Relaxed point defects in Tl2TiO3 (Pnma)

Each is one defect in a periodic cell, named by the atoms that it adds and removes. Nearby atoms may have rearranged, and its site needn't be the most stable one. Unless it was free, the lattice is the bulk crystal's, which may come from another functional.

One O vacancy (O35Ti12Tl24, charge +2), loosely relaxed in r2SCAN:
71
Lattice="0 0 -9.7425 0 -11.383 0 -12.5588 0 0" pbc="T T T"
O -11.779 -4.744 -9.405
Ti -11.328 -6.666 -9.323
Ti -11.33 -2.82 -9.319
O -11.85 -8.695 -9.147
O -11.85 -0.793 -9.145
O -2.479 -8.628 -8.895
O -2.48 -0.861 -8.895
O -2.388 -4.743 -8.796
Tl -5.009 -8.528 -8.395
Tl -4.974 -4.744 -8.392
Tl -5.01 -0.958 -8.397
O -10.662 -6.632 -7.624
O -10.666 -2.855 -7.618
Tl -8.206 -6.598 -7.419
Tl -8.208 -2.894 -7.42
Tl -8.207 -10.438 -7.228
Tl -1.965 -10.437 -7.155
Tl -1.938 -6.671 -7.167
Tl -1.939 -2.817 -7.166
O -4.341 -10.435 -6.893
O -4.31 -6.652 -6.884
O -4.312 -2.832 -6.885
Tl -11.309 -8.501 -6.239
Tl -11.31 -0.982 -6.239
Tl -11.267 -4.746 -6.076
O -8.806 -8.486 -5.781
O -8.778 -4.745 -5.753
O -8.806 -1.004 -5.781
O -5.598 -4.744 -5.251
Ti -5.067 -10.434 -5.227
O -5.573 -8.53 -5.2
Ti -5.057 -6.626 -5.214
Ti -5.058 -2.86 -5.215
O -5.573 -0.957 -5.198
O -7.048 -10.436 -4.773
Ti -7.483 -8.515 -4.55
O -6.977 -6.636 -4.519
Ti -7.495 -4.745 -4.501
O -6.978 -2.853 -4.52
Ti -7.483 -0.975 -4.549
O -3.836 -10.433 -3.928
O -3.803 -6.61 -3.943
O -3.802 -2.876 -3.945
Tl -1.309 -6.616 -3.565
Tl -1.309 -2.872 -3.565
Tl -1.347 -10.435 -3.519
O -8.15 -8.594 -2.863
O -8.151 -0.896 -2.863
O -8.2 -4.745 -2.816
Tl -10.537 -8.392 -2.738
Tl -10.538 -1.095 -2.734
Tl -10.599 -4.742 -2.462
Tl -4.41 -8.525 -2.315
Tl -4.314 -4.741 -2.271
Tl -4.411 -0.959 -2.317
O -2.01 -8.425 -2.015
O -1.865 -4.745 -1.975
O -2.012 -1.063 -2.016
Tl -7.622 -10.436 -1.284
Tl -7.496 -6.653 -1.318
Tl -7.495 -2.836 -1.318
O -10.241 -10.437 -1.209
O -0.632 -10.437 -0.81
O -10.066 -6.767 -0.814
O -10.064 -2.719 -0.807
Ti -1.234 -8.515 -0.394
Ti -1.235 -0.973 -0.396
O -0.626 -6.691 -0.295
Ti -1.136 -4.744 -0.319
O -0.625 -2.797 -0.299
Ti -11.532 -10.436 -0.019

One O vacancy (O35Ti12Tl24, charge +1, atomic moments summing to 0.4 μB), loosely relaxed in r2SCAN:
71
Lattice="0 0 -9.7425 0 -11.383 0 -12.5588 0 0" pbc="T T T"
Ti -11.455 -10.436 -9.588
Ti -11.335 -6.655 -9.357
O -11.809 -4.744 -9.415
Ti -11.335 -2.832 -9.359
O -11.872 -8.615 -9.204
O -11.873 -0.873 -9.206
O -2.474 -8.61 -8.866
O -2.475 -0.88 -8.869
O -2.417 -4.744 -8.794
Tl -5.019 -8.547 -8.367
Tl -4.977 -4.744 -8.374
Tl -5.02 -0.942 -8.368
O -10.626 -6.625 -7.678
O -10.623 -2.859 -7.681
Tl -8.415 -10.435 -7.42
Tl -8.196 -6.609 -7.418
Tl -8.195 -2.882 -7.418
Tl -1.942 -10.437 -7.154
Tl -1.926 -6.67 -7.171
Tl -1.926 -2.818 -7.171
O -4.313 -10.436 -6.862
O -4.312 -6.654 -6.873
O -4.312 -2.831 -6.873
Tl -11.28 -8.596 -6.333
Tl -11.279 -0.889 -6.336
Tl -11.271 -4.739 -6.136
O -8.764 -8.517 -5.81
O -8.771 -4.745 -5.757
O -8.762 -0.972 -5.812
Ti -5.063 -10.434 -5.202
O -5.563 -8.531 -5.193
Ti -5.059 -6.63 -5.205
O -5.593 -4.743 -5.246
Ti -5.059 -2.856 -5.205
O -5.563 -0.956 -5.192
O -7.001 -10.435 -4.626
Ti -7.48 -8.535 -4.551
Ti -7.48 -0.955 -4.551
O -6.976 -6.639 -4.517
Ti -7.49 -4.745 -4.505
O -6.976 -2.849 -4.517
O -3.827 -10.434 -3.908
O -3.805 -6.612 -3.929
O -3.805 -2.873 -3.93
Tl -1.302 -2.862 -3.55
Tl -1.312 -10.435 -3.49
Tl -1.302 -6.627 -3.547
O -8.191 -8.571 -2.871
O -8.192 -0.918 -2.873
O -8.201 -4.745 -2.821
Tl -10.582 -8.463 -2.699
Tl -10.583 -1.024 -2.701
Tl -10.609 -4.745 -2.511
Tl -4.384 -8.527 -2.298
Tl -4.328 -4.741 -2.269
Tl -4.383 -0.957 -2.3
O -1.984 -8.468 -2.011
O -1.902 -4.745 -1.984
O -1.983 -1.021 -2.014
Tl -7.596 -10.436 -1.33
Tl -7.535 -6.66 -1.328
Tl -7.536 -2.828 -1.33
O -10.18 -10.436 -1.048
O -10.085 -6.73 -0.876
O -10.086 -2.759 -0.879
O -0.621 -10.436 -0.639
Ti -1.219 -8.526 -0.369
Ti -1.22 -0.963 -0.371
O -0.654 -6.672 -0.321
Ti -1.168 -4.744 -0.326
O -0.654 -2.817 -0.325

One Ti vacancy (O36Ti11Tl24, charge -4), relaxed in r2SCAN:
71
Lattice="0 0 -9.7425 0 -11.383 0 -12.5588 0 0" pbc="T T T"
O -11.85 -1.039 -9.481
O -11.905 -8.413 -9.425
Ti -11.35 -6.617 -9.394
Ti -11.348 -2.882 -9.39
O -11.986 -4.74 -9.106
O -2.355 -8.232 -8.839
O -2.331 -1.225 -8.829
O -2.432 -4.737 -8.74
Tl -9.841 -11.011 -8.49
Tl -4.835 -8.553 -8.455
Tl -4.828 -0.922 -8.458
Tl -4.94 -4.733 -8.401
O -10.549 -6.639 -7.738
O -10.597 -2.791 -7.712
Tl -8.214 -6.725 -7.472
Tl -8.246 -2.648 -7.426
Tl -1.366 -10.414 -7.346
Tl -1.862 -6.609 -7.106
Tl -1.866 -2.867 -7.105
O -11.444 -10.49 -6.869
O -4.453 -10.438 -6.932
O -4.286 -6.65 -6.925
O -4.289 -2.817 -6.921
Tl -11.261 -4.746 -6.29
Tl -11.248 -8.394 -5.883
O -8.694 -4.724 -5.854
O -8.747 -8.447 -5.788
Tl -11.343 -1.149 -5.738
O -8.821 -1.097 -5.58
O -5.577 -4.735 -5.377
Ti -5.092 -10.433 -5.252
O -5.579 -8.526 -5.27
Ti -5.06 -6.638 -5.266
Ti -5.054 -2.836 -5.254
O -5.587 -0.956 -5.258
Ti -7.491 -8.533 -4.554
Ti -7.463 -4.738 -4.581
O -6.966 -10.434 -4.471
O -6.923 -6.614 -4.526
O -6.894 -2.869 -4.455
Ti -7.474 -0.961 -4.458
O -3.792 -10.428 -3.996
O -3.817 -6.608 -3.993
O -3.8 -2.861 -3.992
Tl -1.251 -10.419 -3.589
Tl -1.147 -6.573 -3.397
Tl -1.16 -2.91 -3.395
O -8.21 -8.426 -2.892
O -8.243 -4.752 -2.918
O -8.092 -1.027 -2.75
Tl -10.612 -4.741 -2.591
Tl -4.434 -4.735 -2.372
Tl -10.68 -8.653 -2.308
Tl -4.256 -8.51 -2.343
Tl -4.249 -0.946 -2.341
Tl -10.589 -0.789 -2.31
O -1.856 -8.527 -2.108
O -1.844 -0.945 -2.1
O -2.154 -4.727 -1.95
Tl -7.449 -10.36 -1.378
Tl -7.582 -6.622 -1.384
Tl -7.552 -2.917 -1.311
O -9.722 -10.369 -1.15
O -10.051 -6.511 -0.896
O -10.026 -2.999 -0.861
O -0.6 -6.522 -0.64
O -0.59 -2.941 -0.613
Ti -1.116 -8.539 -0.371
Ti -1.105 -0.917 -0.374
O -1.078 -10.425 -0.276
Ti -1.232 -4.736 -0.344

One Ti vacancy (O36Ti11Tl24, charge -3, atomic moments summing to 0.8 μB), loosely relaxed in r2SCAN:
71
Lattice="0 0 -9.7425 0 -11.383 0 -12.5588 0 0" pbc="T T T"
O -11.837 -8.472 -9.467
O -11.827 -1.017 -9.5
Ti -11.318 -6.631 -9.402
Ti -11.319 -2.863 -9.406
O -11.926 -4.747 -9.151
O -2.368 -8.309 -8.807
O -2.362 -1.181 -8.807
Tl -10.499 -10.438 -8.742
O -2.4 -4.747 -8.725
Tl -4.875 -8.537 -8.457
Tl -4.871 -0.953 -8.458
Tl -4.926 -4.743 -8.389
O -10.542 -6.698 -7.743
O -10.554 -2.779 -7.744
Tl -8.187 -6.781 -7.458
Tl -8.199 -2.686 -7.443
Tl -1.642 -10.437 -7.262
Tl -1.856 -6.642 -7.106
Tl -1.855 -2.849 -7.108
O -4.451 -10.438 -6.955
O -4.272 -6.656 -6.916
O -4.272 -2.828 -6.914
O -11.565 -10.443 -6.817
Tl -11.256 -4.744 -6.319
O -8.666 -4.739 -5.882
Tl -11.261 -8.313 -5.803
Tl -11.275 -1.18 -5.789
O -8.751 -8.439 -5.71
O -8.767 -1.054 -5.671
O -5.565 -4.742 -5.368
Ti -5.078 -10.435 -5.262
O -5.575 -8.528 -5.28
Ti -5.044 -6.641 -5.255
Ti -5.042 -2.843 -5.252
O -5.574 -0.959 -5.274
Ti -7.451 -4.743 -4.585
Ti -7.464 -8.529 -4.513
O -6.897 -6.616 -4.484
O -6.892 -2.872 -4.475
Ti -7.46 -0.96 -4.496
O -6.935 -10.434 -4.44
O -3.764 -10.431 -4.026
O -3.795 -6.616 -3.984
O -3.792 -2.868 -3.982
Tl -1.229 -10.434 -3.544
Tl -1.169 -6.586 -3.39
Tl -1.171 -2.913 -3.392
O -8.248 -4.747 -2.932
O -8.152 -8.47 -2.823
O -8.126 -1.014 -2.797
Tl -10.612 -4.75 -2.605
Tl -10.606 -8.638 -2.374
Tl -4.412 -4.743 -2.352
Tl -4.26 -0.946 -2.35
Tl -10.592 -0.85 -2.371
Tl -4.263 -8.534 -2.348
O -1.867 -8.538 -2.063
O -1.86 -0.955 -2.068
O -2.108 -4.749 -1.926
Tl -7.536 -6.601 -1.377
Tl -7.535 -2.899 -1.36
Tl -7.378 -10.426 -1.35
O -9.703 -10.427 -1.123
O -10.028 -6.537 -0.907
O -10.026 -2.967 -0.908
O -0.589 -6.565 -0.559
O -0.593 -2.93 -0.554
Ti -1.119 -0.926 -0.353
Ti -1.121 -8.565 -0.347
Ti -1.199 -4.747 -0.317
O -1.003 -10.438 -0.24

One Tl vacancy (O36Ti12Tl23, charge -1), loosely relaxed in r2SCAN:
71
Lattice="0 0 -9.7425 0 -11.383 0 -12.5588 0 0" pbc="T T T"
O -11.854 -8.523 -9.488
O -11.855 -0.958 -9.486
Ti -11.329 -10.433 -9.441
Ti -11.344 -6.636 -9.431
O -11.882 -4.74 -9.394
Ti -11.345 -2.846 -9.43
O -2.471 -8.516 -8.813
O -2.487 -4.74 -8.83
O -2.472 -0.968 -8.814
Tl -5.027 -8.519 -8.383
Tl -5.018 -4.741 -8.358
Tl -5.029 -0.963 -8.384
O -10.661 -10.431 -7.802
O -10.609 -6.653 -7.764
O -10.605 -2.826 -7.765
Tl -8.205 -6.75 -7.407
Tl -8.198 -2.738 -7.41
Tl -1.955 -10.432 -7.184
Tl -1.913 -6.632 -7.191
Tl -1.912 -2.85 -7.189
O -4.388 -10.433 -6.926
O -4.311 -6.636 -6.88
O -4.31 -2.846 -6.88
Tl -11.186 -8.631 -6.266
Tl -11.188 -0.848 -6.266
Tl -11.229 -4.741 -6.246
O -8.69 -4.743 -5.802
O -8.808 -8.371 -5.636
O -8.807 -1.113 -5.638
O -5.616 -8.53 -5.291
O -5.577 -4.741 -5.269
O -5.614 -0.954 -5.292
Ti -5.117 -10.432 -5.247
Ti -5.066 -6.643 -5.21
Ti -5.066 -2.836 -5.211
O -6.974 -10.433 -4.463
Ti -7.497 -8.53 -4.48
Ti -7.464 -4.742 -4.502
Ti -7.497 -0.953 -4.48
O -6.904 -6.623 -4.391
O -6.905 -2.859 -4.394
O -3.83 -10.431 -3.995
O -3.804 -6.656 -3.942
O -3.805 -2.82 -3.942
Tl -1.293 -10.432 -3.544
Tl -1.279 -6.649 -3.523
Tl -1.279 -2.836 -3.522
O -8.262 -4.741 -2.855
O -8.191 -8.542 -2.778
O -8.193 -0.942 -2.779
Tl -10.595 -8.526 -2.607
Tl -10.639 -4.743 -2.594
Tl -10.597 -0.954 -2.607
Tl -4.367 -8.558 -2.315
Tl -4.356 -4.737 -2.31
Tl -4.37 -0.919 -2.314
O -1.958 -8.548 -2.023
O -1.96 -4.743 -2.03
O -1.96 -0.936 -2.022
Tl -7.559 -6.621 -1.336
Tl -7.562 -2.862 -1.333
Tl -7.646 -10.433 -1.204
O -10.1 -10.432 -1.027
O -10.083 -6.602 -0.954
O -10.086 -2.878 -0.956
Ti -1.215 -8.534 -0.352
O -0.71 -6.631 -0.375
Ti -1.224 -4.741 -0.354
O -0.71 -2.851 -0.377
Ti -1.216 -0.948 -0.352
O -0.725 -10.433 -0.32

One interstitial O atom (O37Ti12Tl24, charge -2), loosely relaxed in r2SCAN:
73
Lattice="0 0 -9.7425 0 -11.383 0 -12.5588 0 0" pbc="T T T"
Ti -11.276 -2.838 -9.53
Ti -11.42 -10.501 -9.403
Ti -11.376 -6.687 -9.35
O -11.833 -4.771 -9.379
O -11.954 -8.578 -9.224
O -2.693 -0.999 -8.965
O -2.487 -8.628 -8.855
O -2.473 -4.779 -8.703
Tl -4.977 -8.612 -8.392
Tl -5.036 -0.922 -8.404
O -0.29 -11.366 -8.304
Tl -4.985 -4.725 -8.326
O -10.331 -10.476 -7.923
O -10.612 -2.684 -7.844
O -10.626 -6.628 -7.675
Tl -8.041 -10.477 -7.393
Tl -8.226 -6.645 -7.414
Tl -8.215 -2.768 -7.43
Tl -1.923 -6.695 -7.175
Tl -1.95 -2.664 -7.194
Tl -1.886 -10.223 -6.917
O -4.332 -6.693 -6.878
O -4.429 -10.472 -6.839
O -4.382 -2.8 -6.848
Tl -11.238 -8.667 -6.359
Tl -11.416 -0.81 -6.358
Tl -11.302 -4.632 -6.306
O -8.718 -8.565 -5.8
O -8.772 -4.695 -5.803
O -8.658 -0.97 -5.744
O -5.614 -4.745 -5.293
Ti -5.076 -6.637 -5.214
Ti -5.064 -2.854 -5.161
Ti -5.071 -10.45 -5.138
O -5.565 -8.537 -5.146
O -5.565 -0.968 -5.099
O -6.99 -6.639 -4.562
Ti -7.487 -8.542 -4.503
Ti -7.501 -4.747 -4.541
O -6.965 -10.433 -4.426
O -6.949 -2.875 -4.398
Ti -7.458 -0.961 -4.433
O -3.796 -10.43 -3.887
O -3.827 -6.569 -3.938
O -3.778 -2.918 -3.921
Tl -1.295 -6.573 -3.52
Tl -1.23 -2.82 -3.486
Tl -1.139 -10.449 -3.329
O -8.259 -8.487 -2.858
O -8.227 -4.834 -2.874
O -8.2 -0.952 -2.762
Tl -10.687 -0.91 -2.672
Tl -10.694 -8.515 -2.616
Tl -10.633 -4.852 -2.609
Tl -4.377 -8.53 -2.308
Tl -4.297 -4.728 -2.244
Tl -4.192 -0.947 -2.167
O -2.021 -8.327 -2.036
O -1.819 -1.049 -1.962
O -1.888 -4.664 -1.903
Tl -7.556 -2.905 -1.355
Tl -7.6 -6.666 -1.309
Tl -7.761 -10.403 -1.247
O -10.205 -10.293 -1.092
O -9.987 -3.145 -1.019
O -10.114 -6.733 -0.873
O -0.659 -10.334 -0.81
Ti -1.229 -8.557 -0.381
O -11.58 -1.039 -0.37
O -0.704 -6.644 -0.285
Ti -1.192 -4.721 -0.219
Ti -1.159 -0.864 -0.176
O -0.723 -2.819 -0.032

One interstitial O atom (O37Ti12Tl24, charge -1, atomic moments summing to 0.8 μB), loosely relaxed in r2SCAN:
73
Lattice="0 0 -9.7425 0 -11.383 0 -12.5588 0 0" pbc="T T T"
Ti -11.306 -2.843 -9.506
Ti -11.36 -10.456 -9.418
Ti -11.378 -6.679 -9.36
O -11.843 -4.76 -9.399
O -11.947 -8.578 -9.228
O -2.675 -0.856 -8.954
O -2.461 -8.699 -8.807
O -2.461 -4.783 -8.677
Tl -4.982 -8.589 -8.361
Tl -5.052 -0.936 -8.38
Tl -4.977 -4.731 -8.322
O -0.258 -0.052 -8.224
O -10.315 -10.463 -7.918
O -10.6 -2.716 -7.844
O -10.617 -6.623 -7.696
Tl -8.031 -10.448 -7.411
Tl -8.219 -6.644 -7.409
Tl -8.2 -2.788 -7.445
Tl -1.987 -10.473 -7.2
Tl -1.919 -2.72 -7.182
Tl -1.912 -6.721 -7.144
O -4.321 -6.688 -6.873
O -4.351 -2.796 -6.854
O -4.302 -10.451 -6.8
Tl -11.25 -8.666 -6.37
Tl -11.28 -4.654 -6.296
Tl -11.31 -0.847 -6.303
O -8.721 -8.576 -5.799
O -8.765 -4.684 -5.801
O -8.631 -0.952 -5.786
O -5.605 -4.736 -5.293
O -5.561 -8.538 -5.168
Ti -5.074 -6.63 -5.213
Ti -5.053 -2.848 -5.171
Ti -5.053 -10.436 -5.109
O -5.551 -0.95 -5.131
O -6.988 -6.634 -4.569
Ti -7.485 -8.537 -4.511
Ti -7.496 -4.737 -4.54
Ti -7.451 -0.953 -4.457
O -6.941 -10.428 -4.41
O -6.935 -2.86 -4.405
O -3.832 -6.574 -3.929
O -3.775 -2.903 -3.923
O -3.834 -10.423 -3.817
Tl -1.314 -6.582 -3.496
Tl -1.255 -2.848 -3.493
Tl -1.227 -10.413 -3.365
O -8.258 -8.481 -2.867
O -8.234 -4.818 -2.878
O -8.236 -0.946 -2.806
Tl -10.674 -8.515 -2.643
Tl -10.64 -4.841 -2.625
Tl -10.691 -0.912 -2.619
Tl -4.405 -8.489 -2.268
Tl -4.327 -4.723 -2.249
Tl -4.237 -0.971 -2.165
O -2.04 -8.35 -2.001
O -1.843 -1.047 -1.969
O -1.917 -4.679 -1.892
Tl -7.599 -2.884 -1.369
Tl -7.71 -10.409 -1.301
Tl -7.621 -6.66 -1.31
O -10.163 -10.27 -1.061
O -10.06 -3.072 -1.047
O -10.138 -6.73 -0.901
O -0.646 -10.343 -0.772
Ti -1.225 -8.566 -0.366
O -0.722 -6.653 -0.258
O -11.624 -0.986 -0.265
Ti -1.208 -4.731 -0.218
Ti -1.166 -0.866 -0.237
O -0.75 -2.808 -0.049

One interstitial Tl atom (O36Ti12Tl25, charge +3), loosely relaxed in r2SCAN:
73
Lattice="0 0 -9.7425 0 -11.383 0 -12.5588 0 0" pbc="T T T"
Ti -11.345 -10.451 -9.472
O -11.843 -8.54 -9.469
Ti -11.343 -6.63 -9.48
O -11.854 -4.749 -9.439
Ti -11.345 -2.849 -9.437
O -11.853 -0.95 -9.443
O -2.447 -4.735 -8.709
O -2.451 -0.973 -8.708
O -2.422 -8.533 -8.614
Tl -4.932 -4.729 -8.307
Tl -4.937 -0.974 -8.306
O -10.541 -10.438 -7.851
Tl -4.582 -8.54 -7.903
O -10.536 -6.643 -7.859
O -10.562 -2.847 -7.789
Tl -8.17 -10.503 -7.526
Tl -8.168 -6.585 -7.526
Tl -8.167 -2.849 -7.506
Tl -1.737 -10.546 -7.081
Tl -1.739 -6.534 -7.074
Tl -1.87 -2.851 -7.087
O -4.2 -10.383 -6.768
O -4.202 -6.696 -6.766
O -4.287 -2.853 -6.786
Tl -11.2 -8.537 -6.334
Tl -11.235 -4.745 -6.301
Tl -11.239 -0.956 -6.293
O -8.672 -8.545 -5.965
O -8.675 -4.778 -5.832
O -8.683 -0.924 -5.823
O -5.658 -8.541 -5.375
O -5.606 -4.776 -5.235
Ti -5.079 -2.847 -5.156
O -5.61 -0.922 -5.25
Ti -5.103 -10.427 -5.123
Ti -5.102 -6.655 -5.12
Ti -7.539 -8.542 -4.612
Ti -7.481 -4.746 -4.537
Ti -7.482 -0.951 -4.535
O -6.962 -10.409 -4.369
O -6.964 -6.673 -4.369
O -6.997 -2.848 -4.425
O -3.909 -10.348 -3.817
O -3.909 -6.735 -3.813
O -3.886 -2.841 -3.848
Tl -1.335 -10.472 -3.452
Tl -1.381 -2.851 -3.462
Tl -1.333 -6.616 -3.442
O -8.506 -8.541 -3.025
O -8.323 -4.818 -2.862
O -8.316 -0.88 -2.856
Tl -10.911 -8.549 -2.695
Tl -10.8 -4.66 -2.654
Tl -10.797 -1.034 -2.647
Tl -4.276 -8.542 -2.239
Tl -4.418 -4.733 -2.168
Tl -4.416 -0.958 -2.166
O -1.996 -8.55 -1.9
O -2.028 -4.766 -1.929
O -2.024 -0.93 -1.928
Tl -7.908 -10.448 -1.672
Tl -7.913 -6.63 -1.681
Tl -7.645 -2.848 -1.33
O -10.165 -10.462 -1.113
O -10.167 -6.618 -1.125
O -10.122 -2.851 -1.003
O -0.729 -6.65 -0.273
Ti -1.239 -4.737 -0.287
O -0.717 -2.85 -0.319
Ti -1.24 -0.963 -0.283
O -0.735 -10.432 -0.249
Tl -6.436 -8.535 -0.186
Ti -1.224 -8.54 -0.25

One interstitial Tl atom (O36Ti12Tl25, charge +1), loosely relaxed in r2SCAN:
73
Lattice="0 0 -9.7425 0 -11.383 0 -12.5588 0 0" pbc="T T T"
Ti -11.403 -10.491 -9.373
Ti -11.399 -2.838 -9.379
O -11.938 -0.973 -9.391
Ti -11.42 -6.66 -9.344
O -11.965 -8.575 -9.197
O -11.957 -4.751 -9.22
O -2.525 -8.575 -8.861
O -2.525 -4.76 -8.871
O -2.537 -0.973 -8.944
Tl -5.06 -4.75 -8.451
Tl -5.084 -0.979 -8.46
Tl -5.067 -8.582 -8.443
O -10.669 -10.551 -7.699
O -10.675 -6.656 -7.664
Tl -8.241 -6.659 -7.744
O -10.653 -2.784 -7.712
Tl -8.264 -10.481 -7.503
Tl -8.253 -2.868 -7.484
Tl -2.008 -2.812 -7.254
Tl -2.011 -10.532 -7.243
Tl -2.042 -6.662 -7.209
O -4.395 -6.661 -6.959
O -4.366 -10.486 -6.945
O -4.364 -2.851 -6.943
Tl -11.727 -8.717 -6.515
Tl -11.692 -4.607 -6.497
Tl -11.281 -0.979 -6.121
O -8.618 -8.468 -5.923
O -8.637 -4.872 -5.895
O -8.756 -0.972 -5.797
Ti -5.079 -10.469 -5.26
O -5.579 -8.565 -5.307
Ti -5.063 -6.664 -5.254
O -5.578 -4.766 -5.29
Ti -5.08 -2.86 -5.26
O -5.621 -0.973 -5.284
Tl -10.027 -6.688 -4.817
Ti -7.448 -8.58 -4.574
Ti -7.449 -4.756 -4.561
O -6.963 -10.454 -4.477
O -6.97 -2.875 -4.491
Ti -7.502 -0.974 -4.533
O -6.913 -6.668 -4.405
O -3.818 -10.465 -4.002
O -3.777 -6.669 -4.025
O -3.821 -2.862 -3.999
Tl -1.303 -10.443 -3.586
Tl -1.309 -2.89 -3.586
Tl -1.286 -6.672 -3.538
O -8.402 -8.541 -3
O -8.375 -4.789 -2.973
O -8.251 -0.976 -2.864
Tl -10.648 -0.969 -2.545
Tl -10.794 -8.681 -2.404
Tl -4.382 -8.557 -2.354
Tl -4.378 -4.775 -2.358
Tl -10.775 -4.661 -2.42
Tl -4.368 -0.973 -2.345
O -1.96 -0.975 -2.11
O -2.003 -8.551 -2.041
O -1.995 -4.786 -2.048
Tl -7.56 -6.677 -1.521
Tl -7.567 -10.41 -1.432
Tl -7.575 -2.911 -1.414
O -10.168 -6.672 -0.864
O -10.101 -2.862 -0.857
O -10.094 -10.463 -0.835
O -0.702 -10.447 -0.455
O -0.704 -2.879 -0.454
Ti -1.264 -8.563 -0.374
O -0.695 -6.666 -0.422
Ti -1.259 -4.766 -0.381
Ti -1.246 -0.972 -0.438

One interstitial Tl atom (O36Ti12Tl25, charge +2, atomic moments summing to 0.8 μB), loosely relaxed in r2SCAN:
73
Lattice="0 0 -9.7425 0 -11.383 0 -12.5588 0 0" pbc="T T T"
Tl -6.747 -8.534 -9.645
Ti -11.338 -10.458 -9.483
O -11.811 -8.54 -9.473
Ti -11.337 -6.623 -9.485
O -11.865 -4.744 -9.397
Ti -11.351 -2.85 -9.438
O -11.862 -0.955 -9.407
O -2.438 -4.747 -8.719
O -2.438 -0.96 -8.719
O -2.266 -8.534 -8.51
Tl -4.91 -4.795 -8.244
Tl -4.91 -0.908 -8.239
Tl -4.489 -8.544 -7.89
O -10.544 -10.444 -7.841
O -10.541 -6.639 -7.843
O -10.552 -2.846 -7.796
Tl -8.141 -2.843 -7.657
Tl -8.194 -10.498 -7.554
Tl -8.192 -6.595 -7.553
Tl -1.849 -2.852 -7.108
Tl -1.659 -10.58 -7.031
Tl -1.664 -6.498 -7.025
O -4.261 -2.853 -6.792
O -4.074 -10.401 -6.629
O -4.081 -6.678 -6.634
Tl -11.218 -8.541 -6.331
Tl -11.205 -4.72 -6.29
Tl -11.211 -0.978 -6.285
O -8.688 -8.548 -5.974
O -8.648 -4.775 -6.008
O -8.661 -0.92 -5.987
O -5.624 -8.542 -5.302
O -5.577 -4.775 -5.219
Ti -5.065 -2.847 -5.163
O -5.582 -0.921 -5.232
Ti -5.07 -10.43 -5.067
Ti -5.071 -6.651 -5.068
Ti -7.505 -4.735 -4.65
Ti -7.544 -8.542 -4.623
O -7.004 -2.849 -4.588
Ti -7.505 -0.962 -4.643
O -6.998 -10.43 -4.427
O -7.002 -6.652 -4.438
O -3.902 -2.841 -3.821
O -3.965 -10.378 -3.685
O -3.966 -6.705 -3.686
Tl -1.401 -2.849 -3.481
Tl -1.405 -10.43 -3.41
Tl -1.403 -6.655 -3.403
O -8.432 -4.716 -3.056
O -8.465 -8.54 -3.035
O -8.416 -0.986 -3.038
Tl -10.859 -8.54 -2.667
Tl -10.866 -4.672 -2.663
Tl -10.857 -1.028 -2.66
Tl -4.394 -8.541 -2.089
Tl -4.436 -4.697 -2.108
Tl -4.432 -0.997 -2.101
O -2.034 -4.756 -1.932
O -2.029 -0.941 -1.932
O -2.071 -8.547 -1.823
Tl -7.823 -6.518 -1.751
Tl -7.825 -10.557 -1.745
Tl -7.683 -2.858 -1.471
O -10.171 -10.487 -1.111
O -10.171 -6.59 -1.113
O -10.139 -2.853 -1.008
O -0.71 -10.435 -0.306
O -0.707 -6.647 -0.321
Ti -1.232 -4.74 -0.294
O -0.714 -2.851 -0.342
Ti -1.231 -0.96 -0.293
Ti -1.188 -8.54 -0.227

O in place of one Ti atom (O37Ti11Tl24, charge -2), loosely relaxed in r2SCAN:
72
Lattice="0 0 -9.7425 0 -11.383 0 -12.5588 0 0" pbc="T T T"
O -9.987 -10.852 -9.476
Ti -11.473 -6.565 -9.359
Ti -11.476 -2.915 -9.339
O -12.078 -8.329 -9.164
O -12.137 -4.734 -9.083
O -12.193 -1.23 -9.011
O -2.572 -4.726 -8.888
O -2.583 -1.16 -8.909
O -2.503 -8.382 -8.828
Tl -4.976 -8.548 -8.395
Tl -5.054 -4.734 -8.428
Tl -5.018 -0.962 -8.409
O -10.148 -10.559 -8.058
O -10.588 -6.555 -7.717
O -10.547 -2.958 -7.72
Tl -7.877 -10.429 -7.395
Tl -8.244 -6.65 -7.422
Tl -8.217 -2.845 -7.41
Tl -1.866 -10.477 -7.332
Tl -1.965 -6.584 -7.192
Tl -1.978 -2.887 -7.193
O -4.284 -10.452 -6.859
O -4.375 -6.615 -6.924
O -4.39 -2.856 -6.912
Tl -11.331 -8.718 -6.736
Tl -11.316 -0.885 -6.592
Tl -11.323 -4.755 -6.212
O -8.7 -8.567 -5.814
O -8.691 -0.96 -5.767
O -8.739 -4.727 -5.74
O -5.638 -8.545 -5.307
O -5.642 -4.738 -5.278
O -5.637 -0.943 -5.273
Ti -5.078 -10.435 -5.211
Ti -5.114 -6.643 -5.247
Ti -5.113 -2.837 -5.229
Ti -7.514 -8.539 -4.494
Ti -7.502 -4.743 -4.472
Ti -7.51 -0.948 -4.459
O -6.949 -10.433 -4.37
O -6.972 -6.642 -4.434
O -6.959 -2.841 -4.37
O -3.839 -6.65 -4.012
O -3.827 -2.844 -4.006
O -3.847 -10.422 -3.923
Tl -1.285 -10.424 -3.552
Tl -1.205 -6.632 -3.426
Tl -1.212 -2.878 -3.439
O -8.284 -8.52 -2.834
O -8.284 -4.753 -2.813
O -8.327 -0.935 -2.802
Tl -10.681 -4.734 -2.599
Tl -4.471 -4.744 -2.381
Tl -4.279 -8.471 -2.288
Tl -4.26 -1.013 -2.276
Tl -10.668 -0.803 -2.203
Tl -10.659 -8.724 -2.107
O -1.921 -8.547 -2.061
O -2.166 -4.754 -2.09
O -1.891 -0.946 -2.096
Tl -7.199 -10.409 -1.474
Tl -7.676 -6.668 -1.299
Tl -7.659 -2.833 -1.318
O -10.214 -6.525 -0.908
O -10.217 -2.859 -0.903
O -0.657 -2.946 -0.715
O -0.688 -6.542 -0.647
O -9.287 -9.752 -0.361
Ti -1.326 -4.738 -0.438
O -1.024 -10.46 -0.282
Ti -1.205 -8.591 -0.318
Ti -1.229 -0.947 -0.324
